Relaxed structures: GaAs0.5Sb0.5/In0.1875Al0.8125As on GaAs0.6875Sb0.3125(001)

Each layer is strained to the substrate's lattice, and an alloy is one quasirandom cell.

Bulk GaAs0.5Sb0.5, strained in its (001) plane (8 As, 16 Ga and 8 Sb atoms), relaxed in r2SCAN+rVV10:
32
Lattice="8.1939 0 0 0 8.1939 0 0 0 11.8987" pbc="T T T"
Ga 8.09 3.99 0.743
Ga 8.187 0.091 0.847
Ga 4.218 4.099 0.851
Ga 4.095 0.006 0.952
As 2.012 0.038 2.287
As 6.175 0.027 2.284
Sb 2.023 4.074 2.275
As 6.189 4.065 2.287
Ga 6.24 6.148 3.625
Ga 6.155 2.039 3.717
Ga 1.939 6.255 3.718
Ga 2.047 1.953 3.812
As 8.155 6.182 5.15
As 4.13 2.005 5.15
As 8.167 2.019 5.153
Sb 4.119 6.171 5.163
Ga 8.188 4.099 6.484
Ga 8.102 0.007 6.59
Ga 4.096 3.976 6.586
Ga 4.204 0.105 6.694
Sb 2.023 0.035 8.14
As 6.187 0.046 8.121
Sb 2.012 4.055 8.13
Sb 6.176 4.069 8.127
Ga 6.149 6.262 9.55
Ga 6.247 1.947 9.668
Ga 2.054 6.14 9.667
Ga 1.931 2.045 9.784
Sb 4.125 2.019 11.208
As 8.148 2.007 11.215
Sb 4.139 6.182 11.205
Sb 8.16 6.17 11.196

A superlattice of the two layers (20 Al, 38 As, 24 Ga, 4 In and 10 Sb atoms), relaxed in r2SCAN:
96
Lattice="8.1939 0 0 0 8.1939 0 0 0 34.9181" pbc="T T T"
Ga 8.122 4.072 0.715
Ga 8.188 0.021 0.773
Ga 4.179 4.1 0.782
Ga 4.101 8.193 0.804
As 2.03 0.019 2.2
As 6.16 0.011 2.193
As 6.174 4.081 2.208
Sb 2.029 4.088 2.26
Ga 6.155 2.037 3.635
Ga 6.214 6.149 3.573
Ga 2.044 1.937 3.746
Ga 1.954 6.269 3.686
As 4.133 1.999 5.097
As 8.162 2.012 5.096
Sb 4.12 6.174 5.148
As 8.147 6.186 5.095
Ga 8.186 4.098 6.444
Ga 8.102 0.006 6.552
Ga 4.096 3.966 6.556
Ga 4.207 0.112 6.669
Sb 2.021 0.037 8.118
As 6.192 0.049 8.097
Sb 2.009 4.053 8.11
Sb 6.177 4.067 8.108
Ga 6.151 6.269 9.538
Ga 6.248 1.942 9.658
Ga 2.053 6.142 9.66
Ga 1.928 2.043 9.778
Sb 4.127 2.004 11.207
As 8.145 1.999 11.218
Sb 4.143 6.197 11.205
Sb 8.157 6.174 11.201
Ga 8.082 3.985 12.646
Ga 4.234 4.097 12.728
Ga 8.19 0.092 12.777
Ga 4.095 0.008 12.891
Sb 2.039 4.069 14.138
As 2.007 0.042 14.245
As 6.183 0.031 14.239
As 6.18 4.06 14.199
Ga 6.243 6.13 15.569
Ga 1.942 6.21 15.627
Ga 2.06 2.001 15.743
Ga 6.145 2.057 15.68
As 4.116 2.035 17.139
As 8.184 2.13 17.089
As 8.176 6.062 17.081
Sb 4.108 6.157 17.089
In 8.172 0.002 18.605
Al 4.116 0.088 18.634
Al 4.097 4.007 18.605
Al -0.001 4.091 18.572
As 2.054 4.082 20.001
As 6.139 4.083 20.004
As 2.149 0.015 20.09
As 6.041 0.016 20.128
Al 2.102 6.13 21.424
Al 6.093 6.123 21.436
Al 2.082 2.065 21.454
Al 6.111 2.074 21.467
As 0.003 6.143 22.71
As 0.003 2.053 22.751
As 4.094 2.063 22.922
As 4.094 6.133 22.916
Al 4.096 0 24.335
In 0.001 4.109 24.344
Al 4.095 4.099 24.331
In 0 8.184 24.339
As 2.162 4.101 25.83
As 6.031 4.1 25.83
As 2.149 8.192 25.851
As 6.043 8.192 25.851
Al 2.098 2.064 27.219
Al 6.094 2.063 27.222
Al 2.099 6.131 27.223
Al 6.093 6.133 27.226
As 0.001 2.147 28.528
As 0.001 6.048 28.53
As 4.093 2.05 28.688
As 4.093 6.144 28.687
In 0.011 0.001 30.036
Al 0 4.097 30.036
Al 4.096 4.1 30.085
Al 4.089 8.192 30.079
As 2.039 4.1 31.474
As 6.154 4.1 31.469
As 6.056 8.191 31.529
As 2.139 8.191 31.568
Al 6.124 2.05 32.875
Al 2.068 2.069 32.903
Al 2.058 6.124 32.918
Al 6.138 6.144 32.889
As 8.179 2.034 34.241
As 4.111 2.057 34.308
As 4.112 6.138 34.307
As 8.181 6.156 34.281
